Relaxed structures: P6/mmm SrAg5(0001) on Fm-3m CoSi2(111)

3 cells of SrAg5(0001) on 7 of CoSi2(111), with [01-10] along [2-31]; the film is strained by +0.6% and +0.6% in the plane and −0.4% along its normal. The learned potential PET-MAD placed the film on the substrate, for up to three pairs of terminations. DFT then relaxed up to 6 Å on each side of the interface, with the rest of the substrate held and the rest of the film rigid, and the same atoms of each slab alone.

The interface (45 Ag, 28 Co, 56 Si and 9 Sr atoms), relaxed in r2SCAN+rVV10:
138
Lattice="-1.8766 9.7513 0 -7.5065 -6.5009 0 0 0 38.4" pbc="T T F"
Si -7.512 -4.333 7.296
Si -5.635 -1.082 7.296
Si -1.882 -1.083 7.296
Si -7.512 2.168 7.296
Si -3.759 2.168 7.296
Si -5.635 5.418 7.296
Si -1.882 5.418 7.296
Co -5.634 -3.252 7.914
Co -7.511 -0.002 7.914
Co -3.757 -0.002 7.914
Co -0.004 -0.002 7.914
Co -5.634 3.248 7.914
Co -1.881 3.248 7.914
Co -3.757 6.499 7.914
Si -7.51 -2.167 8.69
Si -3.757 -2.167 8.69
Si -5.634 1.083 8.69
Si -1.881 1.083 8.69
Si -7.51 4.333 8.69
Si -3.757 4.333 8.69
Si -1.881 7.584 8.69
Si -5.633 -3.249 10.214
Si -7.509 0.002 10.214
Si -3.756 0.001 10.214
Si -0.003 0.001 10.214
Si -5.633 3.252 10.214
Si -1.879 3.252 10.214
Si -3.756 6.502 10.214
Co -7.513 -2.167 10.987
Co -3.76 -2.167 10.987
Co -5.637 1.084 10.987
Co -1.883 1.084 10.987
Co -7.513 4.334 10.987
Co -3.76 4.334 10.987
Co -1.883 7.585 10.987
Si -7.51 -4.333 11.754
Si -5.633 -1.083 11.754
Si -1.88 -1.083 11.754
Si -7.51 2.168 11.754
Si -3.757 2.168 11.754
Si -5.633 5.418 11.754
Si -1.88 5.418 11.754
Si -7.513 -2.168 13.289
Si -3.752 -2.158 13.283
Si -5.635 1.085 13.28
Si -1.88 1.076 13.284
Si -7.513 4.335 13.281
Si -3.757 4.332 13.281
Si -1.89 7.584 13.284
Co -7.517 2.17 14.042
Co -3.753 2.163 14.045
Co -5.631 5.429 14.041
Co -7.512 -4.339 14.055
Co -5.628 -1.078 14.052
Co -1.878 -1.082 14.074
Co -1.886 5.42 14.053
Si -5.635 -3.242 14.796
Si -7.516 0.01 14.794
Si -3.752 0.011 14.824
Si -0.006 -0.001 14.833
Si -5.637 3.261 14.779
Si -1.885 3.254 14.801
Si -3.766 6.512 14.826
Si -7.502 -4.373 16.316
Si -5.604 -1.06 16.311
Si -7.518 2.173 16.306
Si -3.753 2.158 16.308
Si -5.623 5.423 16.304
Si -1.915 5.429 16.312
Si -1.877 -1.086 16.352
Co -5.636 -3.255 17.104
Co -7.505 0.001 17.102
Co -5.631 3.252 17.073
Co -1.88 3.254 17.117
Co -3.738 0.02 17.162
Co -9.377 3.223 17.178
Co -3.781 6.505 17.161
Si -7.508 -2.167 17.51
Si -3.792 -2.142 17.725
Si -5.655 1.116 17.694
Si -1.838 1.096 17.721
Si -7.464 4.334 17.699
Si -3.773 4.293 17.698
Si -1.886 7.53 17.731
Ag -4.955 -0.118 19.748
Ag -3.082 5.523 19.749
Ag -6.994 -5.436 19.754
Ag -4.642 -3.327 19.751
Ag -7.942 0.87 19.753
Ag -2.431 2.424 19.753
Sr -1.887 -1.091 20.064
Sr -5.637 3.237 20.218
Sr -7.512 -2.177 20.528
Ag -5.655 -4.401 22.113
Ag -4.65 -1.641 22.098
Ag -6.513 0.546 22.116
Ag -3.733 1.092 22.056
Ag -0.971 1.577 22.088
Ag -8.446 2.664 22.061
Ag -2.864 3.825 22.125
Ag -4.731 5.961 22.05
Ag -1.903 6.53 22.098
Ag -6.915 -5.439 24.365
Ag -4.389 -3.267 24.359
Sr -1.883 -1.094 24.441
Ag -4.994 -0.009 24.367
Ag -8.125 1.063 24.362
Ag -2.497 2.161 24.36
Ag -3.148 5.438 24.365
Sr -5.636 3.244 24.484
Sr -7.513 -2.174 24.601
Ag -4.699 -1.634 26.65
Ag -6.576 0.536 26.65
Ag -0.946 1.619 26.65
Ag -8.453 2.7 26.65
Ag -2.823 3.783 26.65
Ag -4.699 5.953 26.65
Ag -5.64 -4.341 26.65
Ag -3.764 1.076 26.65
Ag -1.887 6.493 26.65
Ag -6.889 -5.422 28.897
Ag -4.384 -3.255 28.898
Ag -5.013 -0.004 28.897
Ag -8.137 1.079 28.898
Ag -2.507 2.162 28.898
Ag -3.136 5.413 28.897
Sr -7.512 -2.172 29.02
Sr -1.882 -1.089 29.02
Sr -5.635 3.245 29.02
Ag -5.644 -4.338 31.138
Ag -4.704 -1.63 31.138
Ag -6.581 0.538 31.14
Ag -3.768 1.079 31.138
Ag -0.951 1.621 31.14
Ag -8.458 2.704 31.138
Ag -2.828 3.788 31.138
Ag -4.705 5.955 31.14
Ag -1.891 6.497 31.138

The strained slab of P6/mmm SrAg5(0001) alone (45 Ag and 9 Sr atoms), relaxed in r2SCAN+rVV10:
54
Lattice="-1.8766 9.7513 0 -7.5065 -6.5009 0 0 0 25.6" pbc="T T F"
Ag -6.851 -5.441 7.129
Ag -4.431 -3.244 7.13
Ag -4.974 -0.024 7.129
Ag -8.184 1.09 7.13
Ag -2.554 2.173 7.13
Ag -3.097 5.394 7.129
Sr -7.518 -2.176 7.367
Sr -1.888 -1.092 7.367
Sr -5.641 3.242 7.367
Ag -5.64 -4.343 9.419
Ag -4.702 -1.634 9.419
Ag -6.579 0.533 9.41
Ag -3.764 1.075 9.419
Ag -0.949 1.616 9.41
Ag -8.456 2.7 9.419
Ag -2.826 3.783 9.419
Ag -4.702 5.95 9.41
Ag -1.887 6.492 9.419
Ag -6.873 -5.433 11.691
Ag -4.406 -3.255 11.691
Sr -7.516 -2.177 11.743
Sr -1.887 -1.093 11.743
Ag -4.997 -0.016 11.691
Ag -8.16 1.079 11.691
Ag -2.53 2.162 11.691
Sr -5.64 3.241 11.743
Ag -3.12 5.401 11.691
Ag -5.641 -4.344 13.968
Ag -4.7 -1.637 13.967
Ag -6.577 0.533 13.967
Ag -3.764 1.073 13.968
Ag -0.947 1.616 13.967
Ag -8.453 2.697 13.967
Ag -2.823 3.78 13.967
Ag -4.7 5.95 13.967
Ag -1.887 6.491 13.968
Ag -6.89 -5.425 16.215
Ag -4.384 -3.258 16.215
Ag -5.013 -0.007 16.215
Ag -8.138 1.076 16.215
Ag -2.508 2.159 16.215
Ag -3.137 5.41 16.215
Sr -7.513 -2.175 16.337
Sr -1.883 -1.092 16.337
Sr -5.636 3.242 16.337
Ag -5.645 -4.341 18.455
Ag -4.705 -1.632 18.455
Ag -6.582 0.535 18.457
Ag -3.768 1.076 18.455
Ag -0.952 1.618 18.457
Ag -8.458 2.702 18.455
Ag -2.828 3.785 18.455
Ag -4.705 5.952 18.457
Ag -1.892 6.494 18.455

The interface (45 Ag, 28 Co, 56 Si and 9 Sr atoms), relaxed in r2SCAN+rVV10:
138
Lattice="-1.8766 9.7513 0 -7.5065 -6.5009 0 0 0 38.4" pbc="T T F"
Si -7.512 -4.333 7.305
Si -5.635 -1.082 7.305
Si -1.882 -1.083 7.305
Si -7.512 2.168 7.305
Si -3.759 2.168 7.305
Si -5.635 5.418 7.305
Si -1.882 5.418 7.305
Co -5.634 -3.252 7.922
Co -7.511 -0.002 7.922
Co -3.757 -0.002 7.922
Co -0.004 -0.002 7.922
Co -5.634 3.248 7.922
Co -1.881 3.248 7.922
Co -3.757 6.499 7.922
Si -7.51 -2.167 8.699
Si -3.757 -2.167 8.699
Si -5.634 1.083 8.699
Si -1.881 1.083 8.699
Si -7.51 4.333 8.699
Si -3.757 4.333 8.699
Si -1.881 7.584 8.699
Si -5.633 -3.249 10.223
Si -7.509 0.002 10.223
Si -3.756 0.001 10.223
Si -0.003 0.001 10.223
Si -5.633 3.252 10.223
Si -1.879 3.252 10.223
Si -3.756 6.502 10.223
Co -7.513 -2.167 10.996
Co -3.76 -2.167 10.996
Co -5.637 1.084 10.996
Co -1.883 1.084 10.996
Co -7.513 4.334 10.996
Co -3.76 4.334 10.996
Co -1.883 7.585 10.996
Si -7.51 -4.333 11.763
Si -5.633 -1.083 11.763
Si -1.88 -1.083 11.763
Si -7.51 2.168 11.763
Si -3.757 2.168 11.763
Si -5.633 5.418 11.763
Si -1.88 5.418 11.763
Si -7.518 -2.15 13.289
Si -3.757 -2.167 13.295
Si -5.632 1.089 13.29
Si -1.884 1.079 13.291
Si -7.497 4.345 13.292
Si -3.749 4.344 13.294
Si -1.884 7.595 13.294
Co -7.51 -4.325 14.038
Co -5.633 -1.07 14.052
Co -1.888 -1.088 14.077
Co -7.503 2.177 14.056
Co -3.759 2.172 14.052
Co -5.615 5.426 14.082
Co -1.884 5.441 14.076
Si -5.637 -3.24 14.79
Si -7.51 0.018 14.826
Si -3.76 0.011 14.824
Si -0.008 0.018 14.789
Si -5.629 3.263 14.828
Si -1.877 3.265 14.788
Si -3.755 6.515 14.877
Si -7.504 -4.325 16.307
Si -5.644 -1.078 16.311
Si -7.5 2.19 16.316
Si -3.738 2.164 16.31
Si -1.879 -1.071 16.356
Si -5.627 5.422 16.359
Si -1.87 5.429 16.352
Co -7.505 -6.486 17.068
Co -5.63 -3.242 17.07
Co -7.489 0 17.144
Co -3.751 0.03 17.14
Co -5.643 3.249 17.147
Co -1.871 3.261 17.065
Co -3.75 6.511 17.254
Si -3.791 -2.119 17.659
Si -5.625 1.086 17.681
Si -3.759 4.286 17.654
Si -1.818 7.609 17.657
Si -7.521 -2.182 17.778
Si -1.847 1.086 17.774
Si -7.508 4.364 17.78
Ag -7.278 -6.023 19.726
Ag -6.132 -3.319 19.724
Ag -5.053 -0.536 19.657
Ag -7.279 1.397 19.665
Ag -4.481 2.339 19.663
Ag -1.533 2.826 19.716
Ag -3.364 -2.774 19.948
Ag -3.412 4.927 19.959
Ag -2.549 7.546 19.961
Sr -8.085 -1.101 21.834
Sr -2.489 0.014 21.839
Sr -6.256 4.291 21.82
Ag -7.493 -4.344 22.005
Ag -5.616 1.067 21.969
Ag -5.023 -2.141 22.05
Ag -8.686 2.175 22.052
Ag -3.108 3.18 22.052
Ag -3.731 6.478 22.199
Ag -7.151 -5.961 24.299
Ag -6.249 -3.259 24.299
Ag -3.438 -2.694 24.349
Ag -5.317 -0.543 24.297
Ag -7.154 1.619 24.306
Ag -4.365 2.136 24.298
Ag -1.545 2.666 24.306
Ag -3.424 4.831 24.347
Ag -2.458 7.587 24.342
Ag -7.486 -4.349 26.585
Ag -4.984 -2.182 26.585
Sr -8.112 -1.098 26.586
Sr -2.482 -0.014 26.586
Ag -5.609 1.068 26.585
Ag -8.737 2.152 26.585
Ag -3.107 3.235 26.585
Sr -6.235 4.32 26.586
Ag -3.733 6.486 26.585
Ag -7.177 -5.976 28.861
Ag -6.238 -3.266 28.859
Ag -3.42 -2.724 28.859
Ag -5.301 -0.559 28.861
Ag -7.173 1.61 28.859
Ag -4.361 2.151 28.859
Ag -1.543 2.694 28.859
Ag -3.424 4.858 28.861
Ag -2.484 7.569 28.859
Sr -8.112 -1.095 30.913
Sr -2.482 -0.011 30.913
Sr -6.236 4.323 30.913
Ag -7.487 -4.343 31.152
Ag -4.988 -2.179 31.151
Ag -5.61 1.075 31.152
Ag -8.741 2.155 31.151
Ag -3.111 3.239 31.151
Ag -3.734 6.492 31.152

The strained slab of P6/mmm SrAg5(0001) alone (45 Ag and 9 Sr atoms), relaxed in r2SCAN+rVV10:
54
Lattice="-1.8766 9.7513 0 -7.5065 -6.5009 0 0 0 25.6" pbc="T T F"
Ag -7.174 -5.979 7.129
Ag -6.235 -3.27 7.129
Ag -3.42 -2.729 7.141
Ag -5.297 -0.562 7.129
Ag -7.173 1.605 7.141
Ag -4.358 2.147 7.129
Ag -1.543 2.689 7.141
Ag -3.42 4.856 7.129
Ag -2.482 7.565 7.129
Sr -8.111 -1.103 9.184
Sr -2.481 -0.02 9.184
Sr -6.235 4.314 9.184
Ag -7.463 -4.362 9.366
Ag -5.006 -2.179 9.366
Ag -5.586 1.055 9.366
Ag -8.76 2.155 9.366
Ag -3.13 3.238 9.366
Ag -3.709 6.473 9.366
Ag -7.172 -5.98 11.624
Ag -6.233 -3.271 11.623
Ag -3.418 -2.729 11.615
Ag -5.295 -0.562 11.624
Ag -7.172 1.605 11.615
Ag -4.357 2.146 11.623
Ag -1.542 2.688 11.615
Ag -3.418 4.855 11.624
Ag -2.48 7.564 11.623
Ag -7.483 -4.355 13.89
Ag -4.981 -2.189 13.89
Sr -8.109 -1.104 13.89
Sr -2.479 -0.021 13.89
Ag -5.606 1.062 13.89
Ag -8.734 2.145 13.89
Ag -3.104 3.229 13.89
Sr -6.232 4.313 13.89
Ag -3.73 6.479 13.89
Ag -7.174 -5.983 16.165
Ag -6.235 -3.273 16.163
Ag -3.417 -2.73 16.163
Ag -5.298 -0.565 16.165
Ag -7.17 1.604 16.163
Ag -4.358 2.145 16.163
Ag -1.54 2.687 16.163
Ag -3.421 4.852 16.165
Ag -2.481 7.562 16.163
Sr -8.109 -1.101 18.218
Sr -2.479 -0.018 18.218
Sr -6.233 4.316 18.218
Ag -7.484 -4.349 18.456
Ag -4.985 -2.185 18.456
Ag -5.607 1.068 18.456
Ag -8.738 2.148 18.456
Ag -3.108 3.232 18.456
Ag -3.731 6.486 18.456
